Relaxed surfaces of LaHgPt4 (P63mc)

Miller indices refer to the conventional cell with roughly a = 5.4 Å, c = 8.9 Å. A slab's termination, or an adsorbate's site, needn't be the most stable one. Unless it was free, the lattice is the bulk crystal's, which may come from another functional.

A (10-13) slab (8 Hg, 8 La and 32 Pt atoms), relaxed in RPBE with the first 21 atoms held:
48
Lattice="5.5223 0 0 2.7611 16.949 0 0 0 25.5872" pbc="T T F"
La 5.522 0.045 11.141
Pt 1.389 2.909 11.212
Pt 4.133 2.909 11.212
Hg 2.761 5.884 11.442
Pt 5.522 15.275 11.402
La 5.522 7.845 11.566
Pt 4.15 10.717 11.631
Pt 6.894 10.717 11.631
Hg 2.761 13.684 11.866
Pt 2.761 0.897 12.477
Pt 5.522 4.776 12.675
Pt 2.761 8.68 12.912
La 5.522 12.946 13.688
Pt 4.133 15.81 13.758
Pt 6.911 15.81 13.758
Pt 2.761 11.227 13.948
Hg 5.522 1.836 13.988
La 2.761 3.797 14.112
Pt 1.389 6.669 14.177
Pt 4.133 6.669 14.177
Hg 5.522 9.635 14.412
Hg 2.761 0.21 7.984
Pt 2.761 16.687 8.037
Hg 5.522 9.49 8.386
La 2.761 3.857 8.708
Pt 5.522 2.165 8.884
Pt 1.379 6.873 8.993
Pt 4.144 6.873 8.993
La 2.761 11.826 9.132
Pt 4.114 14.678 9.194
Pt 6.931 14.678 9.194
Pt 5.522 4.747 9.764
Pt 2.761 8.931 10.017
Pt 5.522 12.708 10.418
Pt 2.761 13.765 14.909
Pt 2.761 0.61 15.325
Pt 5.522 4.685 15.534
La 2.761 8.843 16.232
Pt 4.164 11.787 16.267
Pt 6.881 11.787 16.267
Pt 1.393 2.559 16.535
Pt 4.129 2.559 16.535
Pt 5.522 7.246 16.453
La 2.761 16.605 16.576
Hg 2.761 5.366 17.21
Pt 5.522 9.687 17.372
Pt 2.761 13.855 17.557
Hg 5.522 14.105 17.871

A (10-13) slab (8 Hg, 8 La and 32 Pt atoms), relaxed in RPBE with the first 24 atoms held:
48
Lattice="5.5223 0 0 2.7611 16.949 0 0 0 25.5872" pbc="T T F"
Hg 2.761 0.21 6.734
Pt 2.761 16.687 6.787
Hg 5.522 9.49 7.136
La 2.761 3.857 7.458
Pt 5.522 2.165 7.634
Pt 1.379 6.873 7.743
Pt 4.144 6.873 7.743
La 2.761 11.826 7.882
Pt 4.114 14.678 7.944
Pt 6.931 14.678 7.944
Pt 5.522 4.747 8.514
Pt 2.761 8.931 8.767
Pt 5.522 12.708 9.168
La 5.522 0.045 9.891
Pt 1.389 2.909 9.962
Pt 4.133 2.909 9.962
Hg 2.761 5.884 10.192
Pt 5.522 15.275 10.152
La 5.522 7.845 10.316
Pt 4.15 10.717 10.381
Pt 6.894 10.717 10.381
Hg 2.761 13.684 10.616
Pt 2.761 0.897 11.227
Pt 5.522 4.776 11.425
Pt 2.761 8.654 11.667
La 5.522 13.01 12.442
Pt 4.133 15.857 12.529
Pt 6.912 15.857 12.529
Hg 5.522 1.838 12.663
Pt 2.761 11.129 12.748
La 2.761 3.806 12.82
Pt 1.399 6.644 12.874
Pt 4.124 6.644 12.874
Hg 5.522 9.68 13.075
Pt 2.761 13.756 13.601
Pt 2.761 0.65 14.075
Pt 5.522 4.697 14.265
La 2.761 8.846 14.954
Pt 4.167 11.819 15.016
Pt 6.878 11.819 15.016
Pt 5.522 7.269 15.137
Pt 1.39 2.589 15.27
Pt 4.132 2.589 15.27
La 2.761 16.639 15.316
Hg 2.761 5.387 15.921
Pt 5.522 9.7 16.063
Pt 2.761 13.889 16.261
Hg 5.522 14.15 16.576

A (10-13) slab (8 Hg, 8 La and 32 Pt atoms), relaxed in RPBE with the first 24 atoms held:
48
Lattice="5.5223 0 0 2.7611 16.949 0 0 0 25.5872" pbc="T T F"
Hg 5.522 14.105 6.466
Pt 2.761 13.855 6.78
Pt 5.522 9.687 6.966
Hg 2.761 5.366 7.127
Pt 1.393 2.559 7.802
Pt 4.129 2.559 7.802
La 2.761 16.605 7.761
Pt 5.522 7.246 7.884
La 2.761 8.843 8.105
Pt 4.164 11.787 8.07
Pt 6.881 11.787 8.07
Pt 5.522 4.685 8.803
Pt 2.761 0.61 9.012
Pt 2.761 13.765 9.428
Hg 5.522 9.635 9.925
La 2.761 3.797 10.225
Pt 1.389 6.669 10.16
Pt 4.133 6.669 10.16
Hg 5.522 1.836 10.349
Pt 2.761 11.227 10.389
La 5.522 12.946 10.65
Pt 4.133 15.81 10.579
Pt 6.911 15.81 10.579
Pt 2.761 8.68 11.425
Pt 5.522 4.79 11.624
Pt 2.761 0.823 11.896
Hg 2.761 13.722 12.445
Pt 4.146 10.748 12.701
Pt 6.898 10.748 12.701
Hg 2.761 5.956 12.786
La 5.522 7.915 12.823
Pt 5.522 15.209 12.896
Pt 1.401 2.88 12.968
Pt 4.121 2.88 12.968
La 5.522 0.05 13.339
Pt 5.522 12.7 13.941
Pt 2.761 8.928 14.323
Pt 5.522 4.723 14.446
La 2.761 11.834 15.205
Pt 4.118 14.68 15.152
Pt 6.927 14.68 15.152
Pt 1.383 6.824 15.293
Pt 4.14 6.824 15.293
Pt 5.522 2.2 15.432
La 2.761 3.829 15.508
Hg 5.522 9.448 16.014
Pt 2.761 16.707 16.328
Hg 2.761 0.178 16.392

A (10-13) slab with O added as an adsorbate (16 Hg, 16 La, 1 O and 64 Pt atoms), relaxed in RPBE with the first 48 atoms held:
97
Lattice="11.0446 0 0 2.7611 16.949 0 0 0 25.5872" pbc="T T F"
Hg 2.761 0.21 6.734
Hg 8.283 0.21 6.734
Pt 2.761 16.687 6.787
Pt 8.283 16.687 6.787
Hg 5.522 9.49 7.136
Hg 11.045 9.49 7.136
La 2.761 3.857 7.458
La 8.283 3.857 7.458
Pt 5.522 2.165 7.634
Pt 11.045 2.165 7.634
Pt 1.379 6.873 7.743
Pt 4.144 6.873 7.743
Pt 6.901 6.873 7.743
Pt 9.666 6.873 7.743
La 2.761 11.826 7.882
La 8.283 11.826 7.882
Pt 4.114 14.678 7.944
Pt 6.931 14.678 7.944
Pt 9.636 14.678 7.944
Pt 12.453 14.678 7.944
Pt 5.522 4.747 8.514
Pt 11.045 4.747 8.514
Pt 2.761 8.931 8.767
Pt 8.283 8.931 8.767
Pt 5.522 12.708 9.168
Pt 11.045 12.708 9.168
La 5.522 0.045 9.891
La 11.045 0.045 9.891
Pt 1.389 2.909 9.962
Pt 4.133 2.909 9.962
Pt 6.911 2.909 9.962
Pt 9.655 2.909 9.962
Hg 2.761 5.884 10.192
Hg 8.283 5.884 10.192
Pt 5.522 15.275 10.152
Pt 11.045 15.275 10.152
La 5.522 7.845 10.316
La 11.045 7.845 10.316
Pt 4.15 10.717 10.381
Pt 6.894 10.717 10.381
Pt 9.673 10.717 10.381
Pt 12.417 10.717 10.381
Hg 2.761 13.684 10.616
Hg 8.283 13.684 10.616
Pt 2.761 0.897 11.227
Pt 8.283 0.897 11.227
Pt 5.522 4.776 11.425
Pt 11.045 4.776 11.425
Pt 2.754 8.643 11.68
Pt 8.271 8.639 11.669
La 11.049 12.998 12.444
La 5.527 13.008 12.462
Pt 4.126 15.862 12.519
Pt 6.909 15.865 12.532
Pt 9.652 15.878 12.521
Pt 12.428 15.869 12.53
Hg 5.509 1.825 12.658
Hg 11.085 1.81 12.688
La 8.279 3.759 12.81
Pt 2.761 11.11 12.778
Pt 8.29 11.122 12.761
La 2.769 3.836 12.893
Pt 4.1 6.616 12.864
Pt 6.918 6.62 12.918
Pt 9.636 6.634 12.888
Pt 1.362 6.674 12.93
Hg 11.08 9.647 13.042
Hg 5.47 9.684 13.017
Pt 2.754 13.764 13.584
Pt 8.292 13.767 13.572
Pt 8.263 0.641 14.087
Pt 2.725 0.663 14.063
Pt 11.023 4.57 14.141
Pt 5.543 4.618 14.219
La 8.29 8.86 14.924
Pt 6.891 11.813 15.04
Pt 12.404 11.826 15.015
Pt 4.166 11.876 15.024
Pt 9.686 11.864 15.024
Pt 5.589 7.142 15.135
La 2.707 8.68 15.117
Pt 4.206 2.499 15.268
Pt 9.698 2.502 15.297
Pt 6.971 2.601 15.313
Pt 10.905 7.06 15.271
La 2.768 16.605 15.332
La 8.278 16.611 15.315
Pt 1.457 2.565 15.39
Hg 8.089 5.428 15.947
Pt 11 9.643 15.894
Pt 5.527 9.743 15.878
Pt 2.753 13.888 16.275
Pt 8.255 13.888 16.273
O 4.428 8.106 16.551
Hg 11.039 14.074 16.591
Hg 5.511 14.154 16.612
Hg 0.816 4.941 16.88

A (10-13) slab with O added as an adsorbate (16 Hg, 16 La, 1 O and 64 Pt atoms), relaxed in RPBE with the first 48 atoms held:
97
Lattice="11.0446 0 0 2.7611 16.949 0 0 0 25.5872" pbc="T T F"
Hg 5.522 14.105 6.466
Hg 11.045 14.105 6.466
Pt 2.761 13.855 6.78
Pt 8.283 13.855 6.78
Pt 5.522 9.687 6.966
Pt 11.045 9.687 6.966
Hg 2.761 5.366 7.127
Hg 8.283 5.366 7.127
Pt 1.393 2.559 7.802
Pt 4.129 2.559 7.802
Pt 6.916 2.559 7.802
Pt 9.651 2.559 7.802
La 2.761 16.605 7.761
La 8.283 16.605 7.761
Pt 5.522 7.246 7.884
Pt 11.045 7.246 7.884
La 2.761 8.843 8.105
La 8.283 8.843 8.105
Pt 4.164 11.787 8.07
Pt 6.881 11.787 8.07
Pt 9.686 11.787 8.07
Pt 12.403 11.787 8.07
Pt 5.522 4.685 8.803
Pt 11.045 4.685 8.803
Pt 2.761 0.61 9.012
Pt 8.283 0.61 9.012
Pt 2.761 13.765 9.428
Pt 8.283 13.765 9.428
Hg 5.522 9.635 9.925
Hg 11.045 9.635 9.925
La 2.761 3.797 10.225
La 8.283 3.797 10.225
Pt 1.389 6.669 10.16
Pt 4.133 6.669 10.16
Pt 6.911 6.669 10.16
Pt 9.655 6.669 10.16
Hg 5.522 1.836 10.349
Hg 11.045 1.836 10.349
Pt 2.761 11.227 10.389
Pt 8.283 11.227 10.389
La 5.522 12.946 10.65
La 11.045 12.946 10.65
Pt 4.133 15.81 10.579
Pt 6.911 15.81 10.579
Pt 9.655 15.81 10.579
Pt 12.434 15.81 10.579
Pt 2.761 8.68 11.425
Pt 8.283 8.68 11.425
Pt 5.521 4.781 11.619
Pt 11.044 4.793 11.638
Pt 8.279 0.893 11.814
Pt 2.774 0.805 11.908
Hg 2.81 13.584 12.593
Hg 8.235 13.622 12.551
Pt 6.901 10.734 12.702
Pt 9.659 10.72 12.697
Pt 12.383 10.713 12.677
Pt 4.108 10.76 12.729
Hg 2.69 5.959 12.792
Hg 8.237 5.952 12.781
La 5.487 7.868 12.752
La 11.012 7.922 12.827
Pt 5.529 15.14 12.887
Pt 11.056 15.376 12.894
Pt 1.426 2.876 12.963
Pt 4.143 2.873 12.977
Pt 6.946 2.908 12.985
Pt 9.67 2.858 12.986
La 0.035 0.025 13.323
La 5.509 0.039 13.324
Pt 11.021 12.836 13.691
Pt 5.547 12.663 14.023
Pt 5.53 4.754 14.448
Pt 2.746 8.993 14.372
Pt 8.243 9.008 14.393
Pt 11.066 4.691 14.455
Pt 9.647 14.729 15.107
Pt 12.474 14.683 15.096
Pt 9.494 6.714 15.194
Pt 4.05 6.811 15.235
Pt 4.139 14.676 15.153
Pt 6.939 14.689 15.157
Pt 1.336 6.868 15.294
Pt 6.743 6.973 15.301
Pt 5.531 2.215 15.424
Pt 11.029 2.184 15.444
Hg 5.497 9.926 15.393
La 2.776 3.819 15.513
La 8.27 3.817 15.52
La 8.945 11.747 15.523
La 1.904 11.626 15.576
Hg 10.734 8.845 16.34
Pt 2.763 16.683 16.316
Pt 8.296 16.72 16.317
Hg 2.766 0.188 16.359
Hg 8.296 0.21 16.391
O 10.938 11.166 16.515

A (10-13) slab (16 Hg, 16 La and 64 Pt atoms), relaxed in RPBE with the first 48 atoms held:
96
Lattice="11.0446 0 0 2.7611 16.949 0 0 0 25.5872" pbc="T T F"
Hg 5.522 14.105 6.466
Hg 11.045 14.105 6.466
Pt 2.761 13.855 6.78
Pt 8.283 13.855 6.78
Pt 5.522 9.687 6.966
Pt 11.045 9.687 6.966
Hg 2.761 5.366 7.127
Hg 8.283 5.366 7.127
Pt 1.393 2.559 7.802
Pt 4.129 2.559 7.802
Pt 6.916 2.559 7.802
Pt 9.651 2.559 7.802
La 2.761 16.605 7.761
La 8.283 16.605 7.761
Pt 5.522 7.246 7.884
Pt 11.045 7.246 7.884
La 2.761 8.843 8.105
La 8.283 8.843 8.105
Pt 4.164 11.787 8.07
Pt 6.881 11.787 8.07
Pt 9.686 11.787 8.07
Pt 12.403 11.787 8.07
Pt 5.522 4.685 8.803
Pt 11.045 4.685 8.803
Pt 2.761 0.61 9.012
Pt 8.283 0.61 9.012
Pt 2.761 13.765 9.428
Pt 8.283 13.765 9.428
Hg 5.522 9.635 9.925
Hg 11.045 9.635 9.925
La 2.761 3.797 10.225
La 8.283 3.797 10.225
Pt 1.389 6.669 10.16
Pt 4.133 6.669 10.16
Pt 6.911 6.669 10.16
Pt 9.655 6.669 10.16
Hg 5.522 1.836 10.349
Hg 11.045 1.836 10.349
Pt 2.761 11.227 10.389
Pt 8.283 11.227 10.389
La 5.522 12.946 10.65
La 11.045 12.946 10.65
Pt 4.133 15.81 10.579
Pt 6.911 15.81 10.579
Pt 9.655 15.81 10.579
Pt 12.434 15.81 10.579
Pt 2.761 8.68 11.425
Pt 8.283 8.68 11.425
Pt 5.522 4.791 11.624
Pt 11.044 4.791 11.624
Pt 2.762 0.821 11.895
Pt 8.285 0.82 11.896
Hg 2.76 13.717 12.444
Hg 8.284 13.716 12.444
Pt 4.145 10.748 12.703
Pt 6.895 10.749 12.7
Pt 9.667 10.747 12.703
Pt 12.418 10.748 12.7
Hg 2.752 5.958 12.785
Hg 8.274 5.958 12.785
La 5.517 7.915 12.822
La 11.039 7.914 12.821
Pt 5.524 15.206 12.895
Pt 11.047 15.204 12.895
Pt 1.407 2.882 12.964
Pt 4.129 2.874 12.965
Pt 6.929 2.88 12.964
Pt 9.65 2.875 12.966
La 5.523 0.045 13.338
La 11.045 0.046 13.338
Pt 5.521 12.698 13.946
Pt 11.044 12.697 13.946
Pt 2.756 8.927 14.321
Pt 8.272 8.925 14.321
Pt 5.527 4.715 14.447
Pt 11.05 4.717 14.448
La 2.757 11.834 15.205
La 8.279 11.832 15.205
Pt 4.116 14.68 15.151
Pt 6.924 14.679 15.154
Pt 9.639 14.679 15.152
Pt 12.445 14.679 15.158
Pt 1.36 6.835 15.3
Pt 4.118 6.804 15.278
Pt 6.883 6.829 15.3
Pt 9.639 6.807 15.28
Pt 5.518 2.192 15.433
Pt 11.045 2.193 15.432
La 2.763 3.825 15.505
La 8.287 3.824 15.506
Hg 5.499 9.435 16.019
Hg 11.026 9.438 16.013
Pt 2.762 16.699 16.328
Pt 8.284 16.698 16.328
Hg 2.762 0.192 16.388
Hg 8.283 0.187 16.4

A (0001) slab (2 Hg, 2 La and 8 Pt atoms), relaxed in RPBE with the first 6 atoms held:
12
Lattice="5.5223 0 0 -2.7611 4.7825 0 0 0 22.8852" pbc="T T F"
Pt 1.389 0.802 10.554
Pt 4.133 0.802 10.554
Pt 2.761 3.178 10.554
Hg 0 3.188 12.332
Pt 0 0 12.786
La 2.761 1.594 13.481
Hg 2.761 1.594 7.609
Pt 0 0 8.268
La 0 3.188 8.974
Pt 0 1.617 14.95
Pt -1.361 3.974 14.95
Pt 1.361 3.974 14.95

A (0001) slab (2 Hg, 2 La and 8 Pt atoms), relaxed in RPBE with the first 6 atoms held:
12
Lattice="5.5223 0 0 -2.7611 4.7825 0 0 0 22.8852" pbc="T T F"
Hg 2.761 1.594 6.359
Pt 0 0 7.018
La 0 3.188 7.724
Pt 1.389 0.802 9.304
Pt 4.133 0.802 9.304
Pt 2.761 3.178 9.304
Hg 0 3.188 10.972
Pt 0 0 11.517
La 2.761 1.594 12.262
Pt 0 1.619 13.676
Pt -1.359 3.973 13.676
Pt 1.359 3.973 13.676

A (0001) slab (2 Hg, 2 La and 8 Pt atoms), relaxed in RPBE with the first 6 atoms held:
12
Lattice="5.5223 0 0 -2.7611 4.7825 0 0 0 22.8852" pbc="T T F"
Pt 0 1.617 6.685
Pt -1.361 3.974 6.685
Pt 1.361 3.974 6.685
La 2.761 1.594 8.154
Pt 0 0 8.849
Hg 0 3.188 9.304
Pt 1.398 0.807 11.05
Pt 4.125 0.807 11.05
Pt 2.761 3.169 11.05
La 0 3.188 12.643
Pt 0 0 13.336
Hg 2.761 1.594 14.033

A (0001) slab with O added as an adsorbate (6 Hg, 6 La, 1 O and 24 Pt atoms), relaxed in RPBE with the first 18 atoms held:
37
Lattice="0 9.5649 0 -8.2834 4.7825 0 0 0 22.8852" pbc="T T F"
Hg -2.761 1.594 6.359
Hg -5.522 6.377 6.359
Hg 0 6.377 6.359
Pt 0 0 7.018
Pt -2.761 4.782 7.018
Pt -5.522 9.565 7.018
La -5.522 3.188 7.724
La 0 3.188 7.724
La -2.761 7.971 7.724
Pt -1.389 0.802 9.304
Pt -2.761 3.178 9.304
Pt -6.894 5.584 9.304
Pt -4.15 5.584 9.304
Pt -1.372 5.584 9.304
Pt -5.522 7.961 9.304
Pt 0 7.961 9.304
Pt -6.911 10.367 9.304
Pt -4.133 10.367 9.304
Hg -5.522 3.19 10.95
Hg 0 3.189 10.973
Hg -2.76 7.97 10.95
Pt 0 0.056 11.544
Pt -2.713 4.755 11.544
Pt -5.57 9.538 11.544
La -5.498 6.364 12.238
La -2.784 11.146 12.238
La -8.282 11.186 12.238
Pt -6.862 3.984 13.671
Pt -4.162 3.953 13.671
Pt -2.742 6.412 13.671
Pt -4.12 8.735 13.672
Pt -1.419 8.767 13.672
Pt -5.54 11.195 13.672
Pt -1.402 3.999 13.768
Pt -8.283 6.351 13.768
Pt -6.88 8.781 13.768
O -8.282 7.971 15.073

A (0001) slab with O added as an adsorbate (6 Hg, 6 La, 1 O and 24 Pt atoms), relaxed in RPBE with the first 18 atoms held:
37
Lattice="0 9.5649 0 -8.2834 4.7825 0 0 0 22.8852" pbc="T T F"
Pt 0 1.617 6.685
Pt -6.883 3.974 6.685
Pt -4.161 3.974 6.685
Pt -1.361 3.974 6.685
Pt -2.761 6.399 6.685
Pt -6.923 8.756 6.685
Pt -4.122 8.756 6.685
Pt -1.4 8.756 6.685
Pt -5.522 11.182 6.685
La -2.761 1.594 8.154
La -5.522 6.377 8.154
La 0 6.377 8.154
Pt 0 0 8.849
Pt -2.761 4.782 8.849
Pt -5.522 9.565 8.849
Hg -5.522 3.188 9.304
Hg 0 3.188 9.304
Hg -2.761 7.971 9.304
Pt -2.818 3.123 10.986
Pt -4.251 5.543 10.996
Pt -5.6 7.896 10.981
Pt -7.024 10.317 10.977
Pt -4.2 10.312 11.046
Pt -1.471 10.292 11.042
Pt -6.977 5.547 11.127
Pt -0.096 7.893 11.057
Pt -1.449 5.535 11.166
La -2.815 7.845 12.634
La -5.694 12.619 12.599
La -8.187 8.083 12.915
Pt -3.161 4.516 13.328
Pt -0.119 0.156 13.379
Pt -5.245 9.583 13.356
Hg -2.822 11.193 13.805
Hg -5.553 5.837 14.317
O -6.693 8.721 14.385
Hg -0.403 8.84 15.951
